Relaxed structures: FeSn with Co on 3 of 12 Fe sites

The cell and atoms relaxed within their starting symmetry. The learned potential PET-MAD chose the sites of any additives.

The crystal (Co3Fe9Sn12), relaxed in r2SCAN:
{"group": "Cm", "cell": {"a": 10.403, "b": 9.205, "c": 10.389, "beta": 118.85}, "sites": [["Co", "2a", 0.2621, 0, 0.2621], ["Co", "4b", 0.1213, 0.2593, 0.1231], ["Fe", "2a", 0.2562, 0.5, 0.7567], ["Fe", "2a", 0.4944, 0, 0.9985], ["Fe", "2a", 0.499, 0.5, 0.4949], ["Fe", "4b", 0.1251, 0.2499, 0.6233], ["Fe", "4b", 0.3731, 0.2514, 0.8758], ["Fe", "4b", 0.3761, 0.2498, 0.3735], ["Sn", "2a", 0.003, 0.5, 0.5019], ["Sn", "2a", 0.0124, 0, 0.0137], ["Sn", "2a", 0.2475, 0.5, 0.2481], ["Sn", "2a", 0.2479, 0, 0.7466], ["Sn", "4b", 0.1231, 0.334, 0.8746], ["Sn", "4b", 0.1252, 0.1663, 0.3702], ["Sn", "4b", 0.3693, 0.1658, 0.1241], ["Sn", "4b", 0.3755, 0.3338, 0.6243]]}
